Relaxed structures from a DFT study of an adatom of K on free-standing monolayer 2H-MoTe2

They can include metastable forms and reference structures, such as a clean host or a free molecule. Learned potentials proposed many of the starting structures, and made any amorphous part.

A slab (KMo81Te162, net moment 1 μB), relaxed in r2SCAN+rVV10:
244
Lattice="31.8562 0 0 -15.9281 27.5883 0 0 0 20" pbc="T T F"
Te 7.085 2.047 6.845
Te 10.622 2.047 6.836
Te 14.16 2.045 6.831
Te 17.697 2.045 6.831
Te 21.234 2.046 6.835
Te 24.772 2.047 6.847
Te 28.306 2.048 6.845
Te 3.549 2.051 6.845
Te -1.775 5.115 6.846
Te 1.776 5.114 6.844
Te 5.315 5.112 6.847
Te 8.853 5.112 6.836
Te 12.391 5.111 6.833
Te 15.928 5.11 6.831
Te 19.466 5.111 6.833
Te 23.003 5.111 6.835
Te 26.542 5.112 6.845
Te -3.543 8.178 6.836
Te 0.001 8.176 6.843
Te 3.543 8.178 6.836
Te 7.083 8.176 6.836
Te 10.621 8.176 6.833
Te 14.159 8.175 6.831
Te 17.697 8.175 6.831
Te 21.235 8.176 6.833
Te 24.773 8.176 6.836
Te -5.311 11.241 6.833
Te -1.771 11.241 6.833
Te 1.771 11.241 6.833
Te 5.311 11.241 6.833
Te 8.851 11.24 6.831
Te 12.39 11.239 6.831
Te 15.928 11.239 6.831
Te 19.466 11.239 6.831
Te 23.005 11.24 6.831
Te -7.08 14.305 6.831
Te -3.54 14.305 6.829
Te 0 14.305 6.83
Te 3.54 14.305 6.829
Te 7.08 14.305 6.831
Te 10.619 14.303 6.831
Te 14.159 14.303 6.833
Te 17.698 14.303 6.833
Te 21.237 14.303 6.831
Te -8.849 17.368 6.833
Te -5.309 17.37 6.829
Te -1.77 17.37 6.828
Te 1.77 17.37 6.828
Te 5.309 17.37 6.829
Te 8.849 17.368 6.833
Te 12.389 17.367 6.836
Te 15.928 17.365 6.836
Te 19.467 17.367 6.836
Te -10.617 20.431 6.836
Te -7.079 20.435 6.833
Te -3.54 20.436 6.83
Te 0 20.436 6.828
Te 3.54 20.436 6.83
Te 7.079 20.435 6.833
Te 10.617 20.431 6.836
Te 14.158 20.429 6.845
Te 17.698 20.43 6.847
Te -12.387 23.494 6.844
Te -8.848 23.5 6.843
Te -5.308 23.502 6.832
Te -1.769 23.502 6.829
Te 1.769 23.502 6.829
Te 5.308 23.501 6.833
Te 8.847 23.501 6.842
Te 12.386 23.494 6.847
Te 15.929 23.49 6.845
Te -10.612 26.568 6.847
Te -7.074 26.568 6.836
Te -3.538 26.568 6.833
Te 0 26.568 6.83
Te 3.538 26.568 6.833
Te 7.074 26.567 6.836
Te 10.611 26.569 6.844
Te 0 2.051 6.866
Te -14.152 26.564 6.866
Te 14.152 26.563 6.865
Mo 3.562 0.017 8.644
Mo 7.091 -0.001 8.636
Mo 10.623 0.002 8.629
Mo 14.16 0.002 8.625
Mo 17.696 0.002 8.625
Mo 21.233 0.001 8.629
Mo 28.293 0.013 8.644
Mo 1.793 3.079 8.644
Mo 5.316 3.067 8.643
Mo 8.857 3.072 8.633
Mo 12.393 3.067 8.627
Mo 15.928 3.067 8.625
Mo 19.463 3.067 8.627
Mo 22.999 3.072 8.633
Mo 26.542 3.07 8.642
Mo 30.061 3.077 8.644
Mo -3.545 6.142 8.636
Mo 0.003 6.132 8.637
Mo 3.542 6.141 8.637
Mo 7.089 6.135 8.633
Mo 10.622 6.133 8.628
Mo 14.16 6.133 8.625
Mo 17.696 6.133 8.625
Mo 21.234 6.133 8.628
Mo 24.768 6.134 8.633
Mo -5.313 9.199 8.629
Mo -1.775 9.2 8.63
Mo 1.775 9.201 8.63
Mo 5.313 9.199 8.629
Mo 8.853 9.199 8.627
Mo 12.391 9.197 8.626
Mo 15.928 9.196 8.625
Mo 19.465 9.197 8.626
Mo 23.004 9.199 8.627
Mo -7.082 12.262 8.625
Mo -3.54 12.264 8.625
Mo 0 12.262 8.625
Mo 3.54 12.264 8.625
Mo 7.082 12.262 8.625
Mo 10.62 12.261 8.625
Mo 14.159 12.259 8.626
Mo 17.697 12.259 8.626
Mo 21.236 12.261 8.625
Mo -8.85 15.324 8.625
Mo -5.31 15.327 8.624
Mo -1.771 15.328 8.623
Mo 1.771 15.328 8.623
Mo 5.31 15.327 8.624
Mo 8.85 15.324 8.625
Mo 12.388 15.322 8.627
Mo 15.928 15.323 8.628
Mo 19.468 15.322 8.627
Mo -10.618 18.388 8.629
Mo -7.077 18.39 8.625
Mo -3.539 18.391 8.623
Mo 0 18.392 8.622
Mo 3.539 18.391 8.623
Mo 7.077 18.39 8.625
Mo 10.618 18.388 8.629
Mo 14.16 18.383 8.633
Mo 17.697 18.382 8.633
Mo 12.382 21.448 8.636
Mo -12.381 21.45 8.636
Mo -8.847 21.451 8.63
Mo -5.309 21.457 8.625
Mo -1.769 21.458 8.622
Mo 1.769 21.458 8.622
Mo 5.309 21.457 8.625
Mo 8.848 21.452 8.63
Mo 15.926 21.451 8.642
Mo -10.62 24.521 8.638
Mo -7.073 24.525 8.63
Mo -3.537 24.522 8.625
Mo 0 24.523 8.623
Mo 3.537 24.522 8.625
Mo 7.072 24.525 8.63
Mo 10.616 24.525 8.637
Mo 14.161 24.496 8.644
Mo 17.698 24.496 8.644
Mo 8.838 27.585 8.636
Mo -0.001 0 8.65
Te 7.095 2.046 10.428
Te 10.628 2.046 10.423
Te 14.161 2.044 10.42
Te 17.695 2.044 10.42
Te 21.229 2.045 10.423
Te 24.762 2.047 10.426
Te 0 2.073 10.409
Te 3.555 2.054 10.44
Te 28.3 2.052 10.44
Te -1.778 5.127 10.43
Te 1.779 5.127 10.433
Te 5.32 5.12 10.427
Te 8.858 5.114 10.427
Te 12.393 5.111 10.42
Te 15.928 5.11 10.419
Te 19.463 5.111 10.42
Te 22.998 5.114 10.426
Te 26.537 5.121 10.428
Te -3.545 8.186 10.427
Te 0 8.184 10.422
Te 3.545 8.186 10.427
Te 7.085 8.181 10.423
Te 10.623 8.177 10.421
Te 14.16 8.175 10.42
Te 17.696 8.175 10.42
Te 21.233 8.177 10.421
Te 24.771 8.181 10.423
Te -5.311 11.245 10.42
Te -1.771 11.246 10.421
Te 1.771 11.246 10.421
Te 5.311 11.245 10.42
Te 8.851 11.242 10.42
Te 12.39 11.239 10.419
Te 15.928 11.238 10.42
Te 19.467 11.239 10.419
Te 23.005 11.242 10.42
Te -7.079 14.305 10.418
Te -3.539 14.308 10.418
Te 0 14.308 10.416
Te 3.539 14.308 10.418
Te 7.079 14.305 10.418
Te 10.618 14.302 10.42
Te 14.158 14.3 10.421
Te 17.698 14.3 10.421
Te 21.238 14.302 10.42
Te -8.845 17.366 10.42
Te -5.307 17.369 10.418
Te -1.769 17.371 10.416
Te 1.769 17.371 10.416
Te 5.307 17.369 10.418
Te 8.845 17.366 10.42
Te 12.386 17.362 10.423
Te 15.928 17.36 10.427
Te 19.471 17.362 10.423
Te -10.611 20.426 10.427
Te -7.074 20.432 10.421
Te -3.537 20.435 10.416
Te 0 20.435 10.416
Te 3.537 20.435 10.416
Te 7.074 20.432 10.421
Te 10.611 20.425 10.427
Te 14.153 20.421 10.428
Te 17.703 20.421 10.426
Te -12.378 23.485 10.433
Te -8.841 23.496 10.422
Te -5.303 23.499 10.42
Te -1.767 23.5 10.418
Te 1.767 23.5 10.418
Te 5.303 23.499 10.421
Te 8.84 23.497 10.422
Te 12.377 23.485 10.43
Te 15.929 23.483 10.44
Te -14.133 26.553 10.409
Te -10.599 26.565 10.43
Te -7.066 26.565 10.427
Te -3.534 26.566 10.419
Te 0 26.566 10.418
Te 3.534 26.566 10.419
Te 7.066 26.565 10.427
Te 10.599 26.565 10.432
Te 14.133 26.552 10.41
K 0.002 0.002 13.172

A slab (KMo36Te72, charge -1, net moment 2 μB), relaxed in rev-vdW-DF2:
109
Lattice="21.2289 0 0 -10.6145 18.3848 0 0 0 20" pbc="T T F"
Te -1.768 5.169 6.846
Te -8.791 17.334 6.846
Te 5.256 17.334 6.846
Te 3.54 2.033 6.908
Te 7.079 2.041 6.909
Te 10.614 2.041 6.909
Te 14.153 2.033 6.908
Te 1.762 5.113 6.908
Te 5.301 5.104 6.91
Te 8.847 5.108 6.909
Te 12.392 5.104 6.91
Te 15.932 5.113 6.908
Te -3.539 8.184 6.917
Te 0.003 8.184 6.917
Te 3.538 8.175 6.909
Te 7.078 8.172 6.909
Te 10.615 8.172 6.909
Te 14.155 8.174 6.909
Te -5.301 11.239 6.904
Te -1.768 11.243 6.908
Te 1.765 11.239 6.904
Te 5.306 11.236 6.909
Te 8.847 11.244 6.91
Te 12.388 11.236 6.909
Te -7.066 14.292 6.917
Te -3.531 14.297 6.908
Te -0.004 14.297 6.908
Te 3.53 14.292 6.917
Te 7.069 14.305 6.908
Te 10.625 14.305 6.908
Te -5.294 17.36 6.917
Te -1.768 17.358 6.904
Te 1.759 17.36 6.917
Te -0.017 2.033 6.952
Te 17.711 2.033 6.952
Te 8.847 17.386 6.952
Mo 1.802 3.083 8.713
Mo 5.31 3.059 8.717
Mo 8.847 3.066 8.717
Mo 12.383 3.059 8.717
Mo 15.892 3.083 8.713
Mo -1.768 3.234 8.709
Mo -3.508 6.134 8.718
Mo -0.027 6.134 8.718
Mo 3.535 6.134 8.717
Mo 7.073 6.126 8.716
Mo 10.621 6.126 8.716
Mo 14.158 6.134 8.717
Mo -5.311 9.208 8.718
Mo -1.768 9.21 8.72
Mo 1.776 9.208 8.719
Mo 5.31 9.193 8.717
Mo 8.847 9.199 8.716
Mo 12.384 9.193 8.717
Mo -7.064 12.245 8.718
Mo 3.529 12.245 8.719
Mo -3.537 12.257 8.72
Mo 0.002 12.257 8.72
Mo 7.072 12.259 8.717
Mo 10.622 12.259 8.717
Mo -8.825 15.344 8.718
Mo -5.291 15.313 8.72
Mo -1.768 15.322 8.72
Mo 1.756 15.313 8.72
Mo 5.29 15.344 8.718
Mo 8.847 15.286 8.713
Mo -10.466 18.3 8.71
Mo 6.931 18.301 8.71
Mo -7.085 18.358 8.718
Mo -3.521 18.382 8.719
Mo -0.014 18.382 8.719
Mo 3.549 18.358 8.718
Te -0.005 2.04 10.443
Te 17.699 2.04 10.443
Te 8.847 17.372 10.444
Te 3.543 2.036 10.522
Te 7.08 2.043 10.525
Te 10.613 2.043 10.525
Te 14.15 2.036 10.522
Te 1.766 5.115 10.522
Te 5.303 5.105 10.522
Te 8.847 5.109 10.522
Te 12.39 5.105 10.522
Te 15.928 5.114 10.522
Te -3.54 8.183 10.52
Te 0.004 8.183 10.52
Te 3.54 8.174 10.525
Te 7.079 8.171 10.522
Te 10.615 8.171 10.522
Te 14.154 8.174 10.525
Te -5.302 11.238 10.534
Te -1.768 11.242 10.531
Te 1.766 11.238 10.534
Te 5.307 11.234 10.525
Te 8.847 11.242 10.522
Te 12.387 11.234 10.525
Te -7.066 14.291 10.52
Te -3.531 14.297 10.531
Te -0.004 14.297 10.531
Te 3.531 14.292 10.52
Te 7.069 14.301 10.522
Te 10.624 14.301 10.522
Te -5.294 17.361 10.52
Te -1.768 17.36 10.534
Te 1.759 17.361 10.52
Te -1.768 5.167 10.584
Te -8.792 17.334 10.584
Te 5.257 17.334 10.584
K 19.459 1.022 13.154

A slab (KMo81Te162, charge -1, net moment 2 μB), relaxed in r2SCAN+rVV10:
244
Lattice="31.8562 0 0 -15.9281 27.5883 0 0 0 20" pbc="T T F"
Te -1.769 5.198 6.831
Te -14.081 26.523 6.831
Te 10.544 26.523 6.827
Te 3.536 2.027 6.906
Te 7.081 2.04 6.898
Te 10.619 2.042 6.899
Te 14.158 2.043 6.895
Te 17.697 2.042 6.896
Te 21.236 2.04 6.892
Te 24.783 2.028 6.902
Te 1.754 5.114 6.906
Te 5.298 5.102 6.91
Te 8.845 5.107 6.9
Te 12.387 5.109 6.899
Te 15.929 5.109 6.897
Te 19.472 5.108 6.896
Te 23.02 5.103 6.905
Te 26.564 5.115 6.903
Te -3.542 8.202 6.905
Te 0.004 8.202 6.906
Te 3.537 8.178 6.898
Te 7.076 8.172 6.9
Te 10.617 8.173 6.901
Te 14.158 8.174 6.899
Te 17.7 8.174 6.898
Te 21.241 8.173 6.897
Te 24.781 8.179 6.895
Te 5.308 11.241 6.899
Te 8.848 11.239 6.899
Te 12.389 11.24 6.899
Te 15.929 11.24 6.898
Te 19.469 11.24 6.897
Te 23.01 11.242 6.897
Te -5.309 11.255 6.893
Te -1.769 11.26 6.891
Te 1.771 11.254 6.894
Te -7.078 14.31 6.892
Te -3.539 14.314 6.892
Te 0 14.313 6.892
Te 3.54 14.309 6.892
Te 7.079 14.305 6.895
Te 10.619 14.306 6.897
Te 14.159 14.307 6.898
Te 17.699 14.306 6.897
Te 21.239 14.306 6.895
Te -8.844 17.369 6.892
Te -5.306 17.372 6.89
Te -1.77 17.374 6.888
Te 1.767 17.372 6.889
Te 5.305 17.368 6.89
Te 8.848 17.371 6.896
Te 12.39 17.374 6.896
Te 15.929 17.374 6.897
Te 19.471 17.371 6.897
Te -10.605 20.428 6.893
Te -7.071 20.432 6.892
Te -3.537 20.434 6.888
Te -0.003 20.434 6.887
Te 3.532 20.431 6.889
Te 7.067 20.428 6.89
Te 10.615 20.436 6.893
Te 14.16 20.449 6.905
Te 17.704 20.436 6.895
Te -12.365 23.485 6.905
Te -8.831 23.492 6.891
Te -5.302 23.497 6.892
Te -1.77 23.499 6.889
Te 1.762 23.497 6.889
Te 5.293 23.491 6.886
Te 8.828 23.485 6.901
Te 12.378 23.514 6.902
Te 15.942 23.513 6.902
Te -10.593 26.556 6.906
Te -7.066 26.56 6.894
Te -3.536 26.564 6.892
Te -0.004 26.564 6.89
Te 3.527 26.56 6.89
Te 7.054 26.557 6.901
Te -0.032 2.025 6.964
Te 28.351 2.026 6.961
Te 14.16 26.605 6.961
Mo 5.315 3.05 8.696
Mo 1.796 3.08 8.696
Mo 8.851 3.063 8.693
Mo 12.391 3.064 8.691
Mo 15.927 3.064 8.689
Mo 19.467 3.063 8.689
Mo 23.003 3.05 8.691
Mo 26.522 3.082 8.692
Mo -1.77 3.283 8.692
Mo 3.529 6.143 8.696
Mo 7.079 6.13 8.695
Mo 10.618 6.129 8.693
Mo 14.159 6.13 8.692
Mo 17.699 6.129 8.691
Mo 21.239 6.131 8.69
Mo 24.789 6.143 8.693
Mo -3.512 6.16 8.696
Mo -0.028 6.16 8.697
Mo -5.32 9.222 8.692
Mo -1.769 9.234 8.693
Mo 1.781 9.222 8.694
Mo 5.308 9.198 8.693
Mo 8.848 9.197 8.693
Mo 12.389 9.196 8.693
Mo 15.929 9.196 8.692
Mo 19.47 9.197 8.691
Mo 23.009 9.199 8.69
Mo -7.078 12.273 8.689
Mo -3.538 12.277 8.689
Mo -0.001 12.277 8.689
Mo 3.539 12.273 8.69
Mo 7.079 12.264 8.691
Mo 10.618 12.262 8.692
Mo 14.159 12.262 8.692
Mo 17.699 12.262 8.691
Mo 21.239 12.264 8.69
Mo -8.845 15.329 8.688
Mo -5.309 15.333 8.687
Mo -1.769 15.337 8.686
Mo 1.77 15.333 8.686
Mo 5.307 15.329 8.687
Mo 8.847 15.327 8.689
Mo 12.388 15.328 8.691
Mo 15.93 15.328 8.691
Mo 19.47 15.326 8.69
Mo -10.608 18.387 8.689
Mo -7.073 18.39 8.687
Mo -3.537 18.394 8.685
Mo -0.002 18.394 8.684
Mo 3.535 18.39 8.684
Mo 7.069 18.388 8.686
Mo 10.617 18.393 8.689
Mo 14.159 18.393 8.69
Mo 17.701 18.393 8.69
Mo -12.371 21.435 8.692
Mo 8.833 21.436 8.688
Mo -8.835 21.451 8.689
Mo -5.301 21.453 8.686
Mo -1.769 21.455 8.684
Mo 1.762 21.453 8.683
Mo 5.296 21.451 8.685
Mo 12.373 21.461 8.691
Mo 15.945 21.461 8.692
Mo -14.119 24.532 8.696
Mo -10.586 24.504 8.693
Mo -7.066 24.514 8.689
Mo -3.534 24.52 8.686
Mo -0.004 24.52 8.684
Mo 3.528 24.515 8.685
Mo 7.048 24.505 8.688
Mo 10.58 24.533 8.692
Mo 14.16 24.493 8.692
Mo -15.74 27.479 8.692
Mo -12.377 27.55 8.697
Mo 8.838 27.55 8.692
Mo 12.201 27.48 8.69
Mo -8.821 27.585 8.694
Mo -5.299 27.582 8.69
Mo -1.769 27.585 8.687
Mo 1.761 27.582 8.686
Mo 5.283 27.585 8.688
Te -0.023 2.03 10.401
Te 28.338 2.031 10.4
Te 14.158 26.591 10.4
Te 3.541 2.028 10.485
Te 7.085 2.038 10.49
Te 10.622 2.04 10.484
Te 14.16 2.041 10.483
Te 17.697 2.04 10.48
Te 21.233 2.038 10.485
Te 24.776 2.029 10.48
Te 1.757 5.118 10.485
Te 5.3 5.104 10.481
Te 8.847 5.107 10.487
Te 12.389 5.107 10.485
Te 15.93 5.107 10.484
Te 19.471 5.107 10.483
Te 23.017 5.104 10.477
Te 26.559 5.118 10.483
Te -3.544 8.207 10.481
Te 0.004 8.207 10.483
Te 3.538 8.182 10.49
Te 7.076 8.174 10.487
Te 10.618 8.174 10.486
Te 14.159 8.174 10.486
Te 17.701 8.173 10.484
Te 21.241 8.173 10.484
Te 24.779 8.181 10.487
Te 5.308 11.244 10.483
Te 8.848 11.241 10.485
Te 12.389 11.241 10.486
Te 15.929 11.24 10.485
Te 19.47 11.24 10.484
Te 23.01 11.243 10.482
Te -5.309 11.258 10.486
Te -1.77 11.264 10.49
Te 1.771 11.259 10.487
Te -7.077 14.312 10.484
Te -3.538 14.317 10.482
Te 0 14.317 10.482
Te 3.539 14.313 10.484
Te 7.077 14.308 10.483
Te 10.618 14.308 10.484
Te 14.159 14.308 10.484
Te 17.7 14.307 10.484
Te 21.241 14.307 10.483
Te -8.842 17.369 10.484
Te -5.304 17.373 10.481
Te -1.769 17.376 10.481
Te 1.767 17.374 10.48
Te 5.303 17.37 10.482
Te 8.845 17.372 10.48
Te 12.388 17.375 10.483
Te 15.929 17.374 10.484
Te 19.472 17.371 10.482
Te -10.603 20.426 10.486
Te -7.068 20.431 10.482
Te -3.535 20.434 10.481
Te -0.003 20.434 10.48
Te 3.53 20.432 10.479
Te 7.064 20.427 10.483
Te 10.612 20.435 10.485
Te 14.158 20.447 10.477
Te 17.705 20.434 10.487
Te -12.363 23.481 10.481
Te -8.828 23.489 10.49
Te -5.299 23.495 10.482
Te -1.768 23.497 10.48
Te 1.762 23.495 10.479
Te 5.29 23.49 10.485
Te 8.823 23.482 10.477
Te 12.375 23.508 10.48
Te 15.942 23.507 10.483
Te -10.588 26.554 10.482
Te -7.062 26.557 10.487
Te -3.533 26.562 10.484
Te -0.004 26.562 10.482
Te 3.525 26.558 10.483
Te 7.049 26.554 10.477
Te -1.771 5.2 10.558
Te -14.08 26.52 10.558
Te 10.54 26.521 10.555
K 30.084 1.021 13.173
